Relaxed structures from a DFT study of these cases:
- H2 adsorbed on a full inhibitor layer of isopropanol (bound by iPrOH + OH* → C3H7O* + H2O; 3.6 per nm²) on amorphous Al2O3 with 7.2 OH per nm²
- the reaction C3H7O* + H2 → iPrOH + H* at a full inhibitor layer of isopropanol (bound by iPrOH + OH* → C3H7O* + H2O; 3.6 per nm²) on amorphous Al2O3 with 7.2 OH per nm²

They can include metastable forms and reference structures, such as a clean host or a free molecule. Learned potentials proposed many of the starting structures, and made any amorphous part.

A slab (Al36C12H38O61), relaxed in r2SCAN+rVV10 with the first 52 atoms held:
147
Lattice="10.3634 0 0 -0.0736 10.699 0 0 0 30" pbc="T T F"
H 0.559 4.656 6
H 9.607 0.713 6.199
H 5.632 10.403 6.731
O 0.467 5.129 6.829
O 9.748 10.666 6.761
H 9.216 6.821 7.071
O 5.081 10.394 7.52
H 5.85 3.325 7.611
H 1.074 0.032 7.696
O 8.667 6.339 7.703
O 9.895 2.857 7.856
O 7.309 9.059 7.923
O 7.394 1.112 8.008
O 5.21 2.731 8.013
O 2.407 3.369 8.13
Al 9.449 4.684 8.081
Al 1.776 5.05 8.104
O 2.843 6.349 8.106
Al 8.641 10.293 8.097
O 1.708 0.529 8.281
Al 1.059 2.227 8.485
Al 5.694 1.061 8.626
O 7.882 4.029 8.639
O 9.609 8.793 8.656
Al 8.473 2.212 8.85
Al 5.698 9.097 8.78
Al 8.071 7.672 8.858
O 3.776 9.044 9.201
Al 3.864 3.176 9.336
O 0.419 4.942 9.326
O 9.387 0.712 9.424
Al 3.141 7.388 9.432
O 4.031 1.361 9.509
O 6.329 7.542 9.528
Al 2.936 10.63 9.5
O 5.972 10.427 9.972
Al 6.879 4.149 10.114
O 0.801 2.328 10.245
O 5.134 4.168 10.174
Al 10.305 8.272 10.16
O 1.593 7.613 10.329
O 9.011 7.104 10.36
O 7.605 2.534 10.503
O 2.728 4.054 10.619
Al 0.226 0.58 10.739
O 4.096 6.629 10.674
Al 0.954 4.024 10.781
O 1.936 10.629 10.955
O 7.274 5.504 11.122
Al 5.875 6.843 11.183
O 9.971 9.604 11.252
Al 4.009 4.947 11.604
Al 5.882 10.126 11.646
Al 8.891 5.928 11.697
O 10.054 4.543 11.95
Al 8.015 1.813 12.087
Al 1.992 7.273 12.086
O 9.744 1.325 12.216
O 6.371 8.453 12.196
O 4.386 10.532 12.521
O 6.894 0.55 12.573
O 2.475 5.651 12.562
O 5.236 5.966 12.612
O 0.274 7.429 12.672
Al 2.546 10.394 12.693
O 4.515 3.561 12.758
Al 10.089 9.127 12.898
O 2.732 8.537 13.077
O 7.633 3.123 13.174
O 2.307 1.419 13.332
O 8.616 5.925 13.503
O 0.869 10.224 13.545
Al 0.386 1.202 13.725
Al 3.495 2.583 13.821
Al 6.012 3.333 13.77
Al 9.672 4.352 13.806
Al 7.069 8.522 13.876
O 8.821 8.62 13.974
Al 5.339 0.227 14.067
O 0.306 2.911 14.343
Al 2.27 5.352 14.304
Al 5.133 6.144 14.312
O 5.073 1.914 14.495
O 0.549 5.507 14.525
Al 9.967 7.037 14.459
H 1.25 3.246 14.65
O 2.633 3.738 14.786
O 6.492 7.149 14.791
O 6.63 10.006 14.799
O 9.381 0.928 14.948
O 6.045 4.719 14.899
O 3.498 6.564 14.858
O 3.89 9.97 14.944
Al 2.857 8.322 14.954
Al 7.642 5.627 15.08
O 0.999 8.03 15.204
O 8.646 4.129 15.332
Al 8.049 10.643 15.715
Al 9.147 2.514 15.893
O 8.853 6.734 15.929
H 3.922 10.009 15.919
H 0.847 8.304 16.119
H 8.558 7.592 16.31
O 7.654 1.531 16.512
O 3.059 8.527 16.728
H 0.887 4.285 16.822
O 8.453 9.36 16.819
H 5.004 1.159 17.031
H 5.377 7.313 17.029
H 5.886 3.5 17.082
H 2.39 2.353 17.24
O 10.128 2.614 17.294
H 2.977 6.554 17.332
H 5.921 10.492 17.609
C 0.692 3.611 17.671
C 3.323 7.536 17.698
C 5.723 0.837 17.789
C 6.938 1.744 17.755
C 6.558 3.203 17.888
H 7.447 3.838 17.87
H 0.531 9.669 17.878
H 10.123 0.516 18.042
C 4.822 7.439 17.96
C 2.001 2.948 18.069
C 8.77 9.463 18.212
H 2.755 3.693 18.336
H 9.572 7.461 18.376
H 5.175 8.362 18.432
C 10.089 10.187 18.408
H 9.562 4.947 18.467
H 7.631 1.481 18.563
H 5.055 6.604 18.626
H 7.827 7.567 18.653
H 7.974 10.036 18.71
H 5.234 0.893 18.763
H 6.052 3.363 18.842
C 0.111 4.448 18.801
H 1.497 7.826 18.829
C 8.782 8.071 18.819
H 1.84 2.287 18.925
C 2.576 7.852 18.984
H 0.818 5.215 19.128
H 2.846 8.852 19.333
H -0.004 10.217 19.467
H 10.233 3.808 19.654
H 2.824 7.13 19.766
H 8.959 8.127 19.895

A slab (Al36C12H40O61), relaxed in r2SCAN+rVV10 with the first 52 atoms held:
149
Lattice="10.3634 0 0 -0.0736 10.699 0 0 0 30" pbc="T T F"
H 0.559 4.656 6
H 9.607 0.713 6.199
H 5.632 10.403 6.731
O 0.467 5.129 6.829
O 9.748 10.666 6.761
H 9.216 6.821 7.071
O 5.081 10.394 7.52
H 5.85 3.325 7.611
H 1.074 0.032 7.696
O 8.667 6.339 7.703
O 9.895 2.857 7.856
O 7.309 9.059 7.923
O 7.394 1.112 8.008
O 5.21 2.731 8.013
O 2.407 3.369 8.13
Al 9.449 4.684 8.081
Al 1.776 5.05 8.104
O 2.843 6.349 8.106
Al 8.641 10.293 8.097
O 1.708 0.529 8.281
Al 1.059 2.227 8.485
Al 5.694 1.061 8.626
O 7.882 4.029 8.639
O 9.609 8.793 8.656
Al 8.473 2.212 8.85
Al 5.698 9.097 8.78
Al 8.071 7.672 8.858
O 3.776 9.044 9.201
Al 3.864 3.176 9.336
O 0.419 4.942 9.326
O 9.387 0.712 9.424
Al 3.141 7.388 9.432
O 4.031 1.361 9.509
O 6.329 7.542 9.528
Al 2.936 10.63 9.5
O 5.972 10.427 9.972
Al 6.879 4.149 10.114
O 0.801 2.328 10.245
O 5.134 4.168 10.174
Al 10.305 8.272 10.16
O 1.593 7.613 10.329
O 9.011 7.104 10.36
O 7.605 2.534 10.503
O 2.728 4.054 10.619
Al 0.226 0.58 10.739
O 4.096 6.629 10.674
Al 0.954 4.024 10.781
O 1.936 10.629 10.955
O 7.274 5.504 11.122
Al 5.875 6.843 11.183
O 9.971 9.604 11.252
Al 4.009 4.947 11.604
Al 5.883 10.126 11.645
Al 8.89 5.929 11.696
O 10.053 4.544 11.949
Al 8.018 1.815 12.088
Al 1.994 7.273 12.086
O 9.745 1.321 12.222
O 6.375 8.455 12.198
O 4.387 10.534 12.518
O 6.888 0.555 12.574
O 2.475 5.649 12.562
O 5.238 5.967 12.612
O 0.276 7.431 12.673
Al 2.548 10.396 12.687
O 4.515 3.564 12.761
Al 10.093 9.129 12.898
O 2.734 8.538 13.074
O 7.636 3.125 13.176
O 2.311 1.422 13.318
O 8.617 5.927 13.504
O 0.874 10.225 13.545
Al 0.394 1.203 13.734
Al 3.495 2.583 13.824
Al 6.013 3.336 13.769
Al 9.671 4.354 13.805
Al 7.074 8.526 13.878
O 8.825 8.621 13.976
Al 5.35 0.231 14.059
O 0.307 2.916 14.335
Al 2.271 5.349 14.305
Al 5.135 6.146 14.311
O 5.075 1.914 14.496
O 0.55 5.508 14.525
Al 9.971 7.04 14.458
H 1.245 3.247 14.655
O 2.635 3.737 14.794
O 6.494 7.153 14.794
O 6.64 10.013 14.799
O 6.048 4.723 14.897
O 3.5 6.563 14.854
Al 2.863 8.319 14.95
O 3.916 9.953 14.942
O 9.387 0.937 14.964
Al 7.644 5.631 15.079
O 1.004 8.033 15.204
O 8.646 4.135 15.337
Al 8.051 10.651 15.722
Al 9.152 2.523 15.901
O 8.856 6.737 15.93
H 3.969 9.974 15.916
H 1.981 0.582 16.013
H 0.848 8.319 16.114
H 8.562 7.594 16.313
H 1.536 1.035 16.409
O 7.653 1.539 16.519
O 3.069 8.52 16.725
O 8.452 9.372 16.83
H 0.665 4.502 16.917
H 4.996 1.082 17.007
H 5.767 3.432 17.023
H 5.373 7.298 17.062
O 10.18 2.649 17.273
H 2.971 6.537 17.294
H 2.489 2.916 17.388
H 5.956 10.455 17.603
C 6.901 1.745 17.742
C 0.538 3.778 17.737
C 3.306 7.512 17.685
C 5.722 0.792 17.772
C 6.45 3.187 17.838
H 7.305 3.865 17.803
H 0.497 9.688 17.945
C 4.797 7.413 17.983
H 10.081 0.53 18.106
C 1.914 3.337 18.213
C 8.731 9.472 18.231
H 9.522 7.467 18.393
H 9.18 4.861 18.471
H 5.139 8.329 18.473
C 10.043 10.198 18.464
H 7.587 1.526 18.569
H 2.472 4.186 18.617
H 5.015 6.569 18.643
H 7.775 7.579 18.65
H 5.223 0.837 18.742
H 7.923 10.043 18.711
H 5.934 3.346 18.787
C 10.124 4.467 18.85
H 1.449 7.782 18.769
C 8.73 8.078 18.832
H 1.812 2.581 18.997
C 2.523 7.803 18.956
H 0.33 5.302 19.266
H 2.783 8.796 19.334
H 10.289 10.219 19.529
H 9.912 3.754 19.652
H 2.748 7.065 19.729
H 8.893 8.125 19.91

A slab (Al36C12H40O61), relaxed in r2SCAN+rVV10 with the first 52 atoms held:
149
Lattice="10.3634 0 0 -0.0736 10.699 0 0 0 30" pbc="T T F"
H 0.559 4.656 6
H 9.607 0.713 6.199
H 5.632 10.403 6.731
O 0.467 5.129 6.829
O 9.748 10.666 6.761
H 9.216 6.821 7.071
O 5.081 10.394 7.52
H 5.85 3.325 7.611
H 1.074 0.032 7.696
O 8.667 6.339 7.703
O 9.895 2.857 7.856
O 7.309 9.059 7.923
O 7.394 1.112 8.008
O 5.21 2.731 8.013
O 2.407 3.369 8.13
Al 9.449 4.684 8.081
Al 1.776 5.05 8.104
O 2.843 6.349 8.106
Al 8.641 10.293 8.097
O 1.708 0.529 8.281
Al 1.059 2.227 8.485
Al 5.694 1.061 8.626
O 7.882 4.029 8.639
O 9.609 8.793 8.656
Al 8.473 2.212 8.85
Al 5.698 9.097 8.78
Al 8.071 7.672 8.858
O 3.776 9.044 9.201
Al 3.864 3.176 9.336
O 0.419 4.942 9.326
O 9.387 0.712 9.424
Al 3.141 7.388 9.432
O 4.031 1.361 9.509
O 6.329 7.542 9.528
Al 2.936 10.63 9.5
O 5.972 10.427 9.972
Al 6.879 4.149 10.114
O 0.801 2.328 10.245
O 5.134 4.168 10.174
Al 10.305 8.272 10.16
O 1.593 7.613 10.329
O 9.011 7.104 10.36
O 7.605 2.534 10.503
O 2.728 4.054 10.619
Al 0.226 0.58 10.739
O 4.096 6.629 10.674
Al 0.954 4.024 10.781
O 1.936 10.629 10.955
O 7.274 5.504 11.122
Al 5.875 6.843 11.183
O 9.971 9.604 11.252
Al 4.009 4.947 11.604
Al 5.883 10.126 11.644
Al 8.891 5.929 11.696
O 10.055 4.544 11.951
Al 8.017 1.817 12.09
Al 1.993 7.272 12.086
O 9.745 1.322 12.221
O 6.375 8.455 12.198
O 4.387 10.534 12.514
O 6.887 0.556 12.574
O 2.476 5.65 12.564
O 5.238 5.967 12.613
O 0.275 7.43 12.673
Al 2.549 10.397 12.688
O 4.511 3.567 12.765
Al 10.092 9.129 12.898
O 2.735 8.537 13.073
O 7.633 3.127 13.177
O 2.309 1.425 13.315
O 8.616 5.924 13.505
O 0.875 10.224 13.543
Al 0.394 1.201 13.731
Al 3.49 2.586 13.828
Al 6.01 3.336 13.771
Al 9.672 4.355 13.807
Al 7.071 8.527 13.879
O 8.824 8.622 13.974
Al 5.349 0.234 14.055
O 0.303 2.914 14.34
Al 2.271 5.349 14.306
Al 5.133 6.146 14.312
O 5.072 1.916 14.495
O 0.55 5.509 14.529
Al 9.97 7.041 14.458
H 1.238 3.245 14.668
O 2.633 3.738 14.803
O 6.491 7.154 14.793
O 6.635 10.013 14.798
O 6.048 4.722 14.901
O 3.499 6.563 14.859
Al 2.861 8.321 14.948
O 3.908 9.962 14.934
O 9.382 0.934 14.953
Al 7.644 5.631 15.079
O 1.003 8.034 15.204
O 8.65 4.134 15.344
Al 8.045 10.658 15.718
Al 9.17 2.522 15.896
O 8.85 6.745 15.925
H 3.951 9.994 15.909
H 1.965 0.552 15.97
H 0.848 8.326 16.112
H 8.554 7.602 16.303
H 1.517 1.009 16.359
O 7.643 1.553 16.501
O 3.067 8.536 16.722
O 8.443 9.377 16.829
H 4.976 1.241 17.004
H 5.931 3.559 17.095
H 0.674 5.098 17.139
H 5.396 7.359 17.066
O 10.222 2.519 17.237
H 3.009 6.562 17.327
H 2.426 3.233 17.456
H 5.855 10.539 17.557
C 6.926 1.76 17.742
C 3.328 7.55 17.697
C 5.685 0.888 17.756
C 6.584 3.227 17.903
H 7.488 3.841 17.906
H 9.519 5.015 18.02
C 4.823 7.484 17.988
C 0.216 4.769 18.076
H 0.438 9.68 18.06
H 10.008 0.515 18.158
C 8.665 9.455 18.241
C 0.431 3.277 18.273
C 1.915 2.948 18.38
H 9.491 7.466 18.423
H 2.06 1.877 18.539
H 5.152 8.417 18.458
C 9.96 10.19 18.536
H 7.603 1.461 18.552
H 7.73 7.535 18.581
H 5.198 0.936 18.732
H 5.059 6.659 18.665
H 7.831 10.008 18.698
H 1.473 7.812 18.783
C 8.661 8.053 18.822
H 6.071 3.381 18.854
H 0.658 5.332 18.903
C 2.547 7.853 18.966
H 10.308 2.98 19.218
H 2.37 3.487 19.215
H 2.794 8.856 19.324
H 10.152 10.22 19.612
H 2.784 7.132 19.752
H 8.761 8.092 19.908

A slab (Al36C12H38O61), relaxed in r2SCAN+rVV10 with the first 52 atoms held:
147
Lattice="10.3634 0 0 -0.0736 10.699 0 0 0 30" pbc="T T F"
H 0.559 4.656 6
H 9.607 0.713 6.199
H 5.632 10.403 6.731
O 0.467 5.129 6.829
O 9.748 10.666 6.761
H 9.216 6.821 7.071
O 5.081 10.394 7.52
H 5.85 3.325 7.611
H 1.074 0.032 7.696
O 8.667 6.339 7.703
O 9.895 2.857 7.856
O 7.309 9.059 7.923
O 7.394 1.112 8.008
O 5.21 2.731 8.013
O 2.407 3.369 8.13
Al 9.449 4.684 8.081
Al 1.776 5.05 8.104
O 2.843 6.349 8.106
Al 8.641 10.293 8.097
O 1.708 0.529 8.281
Al 1.059 2.227 8.485
Al 5.694 1.061 8.626
O 7.882 4.029 8.639
O 9.609 8.793 8.656
Al 8.473 2.212 8.85
Al 5.698 9.097 8.78
Al 8.071 7.672 8.858
O 3.776 9.044 9.201
Al 3.864 3.176 9.336
O 0.419 4.942 9.326
O 9.387 0.712 9.424
Al 3.141 7.388 9.432
O 4.031 1.361 9.509
O 6.329 7.542 9.528
Al 2.936 10.63 9.5
O 5.972 10.427 9.972
Al 6.879 4.149 10.114
O 0.801 2.328 10.245
O 5.134 4.168 10.174
Al 10.305 8.272 10.16
O 1.593 7.613 10.329
O 9.011 7.104 10.36
O 7.605 2.534 10.503
O 2.728 4.054 10.619
Al 0.226 0.58 10.739
O 4.096 6.629 10.674
Al 0.954 4.024 10.781
O 1.936 10.629 10.955
O 7.274 5.504 11.122
Al 5.875 6.843 11.183
O 9.971 9.604 11.252
Al 4.009 4.947 11.604
Al 5.882 10.124 11.643
Al 8.893 5.932 11.701
O 10.055 4.543 11.955
Al 8.012 1.815 12.089
Al 1.987 7.267 12.083
O 9.742 1.33 12.211
O 6.371 8.451 12.194
O 4.386 10.537 12.503
O 6.888 0.551 12.578
O 2.473 5.647 12.564
O 5.236 5.968 12.614
O 0.263 7.419 12.662
Al 2.549 10.396 12.695
O 4.511 3.566 12.762
Al 10.094 9.122 12.898
O 2.726 8.534 13.065
O 7.631 3.122 13.181
O 2.301 1.427 13.325
O 8.614 5.921 13.511
O 0.868 10.228 13.543
Al 0.383 1.205 13.716
Al 3.491 2.586 13.825
Al 6.008 3.337 13.773
Al 9.672 4.355 13.813
Al 7.066 8.516 13.874
O 8.818 8.617 13.969
Al 5.343 0.233 14.051
Al 2.268 5.35 14.307
Al 5.13 6.15 14.313
O 0.301 2.91 14.352
O 5.07 1.916 14.494
O 0.549 5.51 14.535
Al 9.961 7.036 14.461
H 1.241 3.244 14.665
O 2.632 3.738 14.798
O 6.491 7.15 14.799
O 6.621 9.995 14.797
O 9.363 0.925 14.923
O 6.042 4.723 14.901
O 3.492 6.57 14.86
Al 2.849 8.325 14.942
O 3.875 9.988 14.899
Al 7.638 5.629 15.088
O 0.985 8.049 15.18
O 8.646 4.13 15.346
Al 8.04 10.639 15.698
Al 9.123 2.498 15.878
O 8.853 6.735 15.939
H 3.873 10.029 15.877
H 0.782 8.447 16.036
H 8.563 7.592 16.323
O 7.611 1.527 16.473
O 3.054 8.611 16.693
O 8.502 9.381 16.809
H 5.675 3.361 16.983
H 5.015 0.96 17.089
H 0.73 4.278 17.082
H 2.362 2.413 17.212
H 2.535 5.907 17.199
H 4.902 6.583 17.203
O 10.088 2.487 17.291
H 0.253 0.182 17.713
C 6.908 1.754 17.721
H 7.219 3.892 17.685
H 5.402 8.191 17.747
H 6.057 10.425 17.728
C 5.776 0.753 17.846
C 6.398 3.178 17.779
C 0.585 3.472 17.82
H 1.271 6.956 17.861
C 4.713 7.367 17.942
C 3.265 7.842 17.851
H 0.664 9.172 17.877
C 2.315 6.656 17.965
C 1.937 2.842 18.122
C 8.911 9.533 18.174
C 0.003 9.955 18.262
H 7.641 1.605 18.522
H 2.641 3.582 18.509
H 9.277 7.431 18.516
H 8.3 10.319 18.639
H 5.913 3.35 18.742
H 3.076 8.506 18.709
H 5.304 0.836 18.827
H 9.373 4.571 18.806
H 7.606 7.933 18.819
H 1.82 2.047 18.863
H 2.431 6.176 18.939
H 4.928 6.954 18.931
C 8.651 8.233 18.915
C 10.31 4.073 19.064
H 0.286 10.127 19.304
H 0.602 4.805 19.54
H 10.094 3.278 19.783
H 8.882 8.346 19.976

A slab (Al36C9H32O60), relaxed in r2SCAN+rVV10 with the first 52 atoms held:
137
Lattice="10.3634 0 0 -0.0736 10.699 0 0 0 30" pbc="T T F"
H 0.559 4.656 6
H 9.607 0.713 6.199
H 5.632 10.403 6.731
O 0.467 5.129 6.829
O 9.748 10.666 6.761
H 9.216 6.821 7.071
O 5.081 10.394 7.52
H 5.85 3.325 7.611
H 1.074 0.032 7.696
O 8.667 6.339 7.703
O 9.895 2.857 7.856
O 7.309 9.059 7.923
O 7.394 1.112 8.008
O 5.21 2.731 8.013
O 2.407 3.369 8.13
Al 9.449 4.684 8.081
Al 1.776 5.05 8.104
O 2.843 6.349 8.106
Al 8.641 10.293 8.097
O 1.708 0.529 8.281
Al 1.059 2.227 8.485
Al 5.694 1.061 8.626
O 7.882 4.029 8.639
O 9.609 8.793 8.656
Al 8.473 2.212 8.85
Al 5.698 9.097 8.78
Al 8.071 7.672 8.858
O 3.776 9.044 9.201
Al 3.864 3.176 9.336
O 0.419 4.942 9.326
O 9.387 0.712 9.424
Al 3.141 7.388 9.432
O 4.031 1.361 9.509
O 6.329 7.542 9.528
Al 2.936 10.63 9.5
O 5.972 10.427 9.972
Al 6.879 4.149 10.114
O 0.801 2.328 10.245
O 5.134 4.168 10.174
Al 10.305 8.272 10.16
O 1.593 7.613 10.329
O 9.011 7.104 10.36
O 7.605 2.534 10.503
O 2.728 4.054 10.619
Al 0.226 0.58 10.739
O 4.096 6.629 10.674
Al 0.954 4.024 10.781
O 1.936 10.629 10.955
O 7.274 5.504 11.122
Al 5.875 6.843 11.183
O 9.971 9.604 11.252
Al 4.009 4.947 11.604
Al 5.888 10.123 11.644
Al 8.893 5.938 11.706
O 10.052 4.541 11.956
Al 8.015 1.816 12.086
Al 1.98 7.261 12.081
O 9.747 1.337 12.206
O 6.37 8.449 12.196
O 4.386 10.53 12.502
O 6.898 0.549 12.569
O 2.464 5.641 12.562
O 5.237 5.965 12.615
O 0.254 7.411 12.656
Al 2.55 10.384 12.691
O 4.502 3.575 12.78
Al 10.09 9.116 12.898
O 2.725 8.523 13.062
O 7.63 3.119 13.185
O 2.3 1.425 13.315
O 8.605 5.915 13.521
O 0.873 10.221 13.53
Al 0.403 1.204 13.697
Al 3.486 2.581 13.83
Al 6.007 3.333 13.784
Al 9.663 4.355 13.808
Al 7.061 8.515 13.879
O 8.813 8.607 13.966
Al 5.317 0.223 14.059
Al 2.254 5.35 14.306
Al 5.132 6.142 14.316
O 0.288 2.904 14.368
O 5.065 1.91 14.494
O 0.536 5.508 14.535
Al 9.948 7.036 14.467
H 1.271 3.253 14.671
O 2.578 3.719 14.788
O 6.489 7.145 14.8
O 6.607 10.003 14.789
O 9.383 0.904 14.901
O 6.04 4.716 14.918
O 3.49 6.554 14.853
Al 2.84 8.311 14.94
O 3.849 9.99 14.9
Al 7.635 5.621 15.108
O 0.977 8.042 15.172
O 8.641 4.114 15.355
Al 8.019 10.684 15.678
Al 9.208 2.487 15.806
H 3.832 10.039 15.877
O 8.846 6.736 15.956
H 0.806 8.406 16.052
H 7.627 1.487 16.36
H 8.553 7.585 16.353
O 3.026 8.587 16.685
O 8.454 9.461 16.825
H 0.775 4.175 17.133
H 2.83 5.804 17.195
H 5.086 6.823 17.215
O 10.092 2.395 17.261
H 0.514 10.432 17.358
H 1.406 6.71 17.735
C 3.278 7.831 17.845
H 5.349 8.454 17.842
H 2.291 2.381 17.9
C 0.422 3.459 17.893
C 2.469 6.539 17.919
H 0.487 8.731 17.918
C 4.768 7.54 17.978
C 0.122 9.745 18.11
C 8.969 9.762 18.132
H 9.021 4.634 18.285
H 8.718 0.074 18.418
C 1.632 2.885 18.609
H 2.98 8.458 18.699
C 9.855 4.198 18.841
H 8.734 7.743 18.844
H 2.565 6.095 18.913
H 5.005 7.116 18.957
H 2.202 3.671 19.107
H 7.318 8.775 19.11
C 8.407 8.753 19.115
H 0.528 10.05 19.077
H 1.308 2.16 19.359
H 0.016 5.006 19.357
H 9.454 3.507 19.586
H 8.755 8.961 20.129
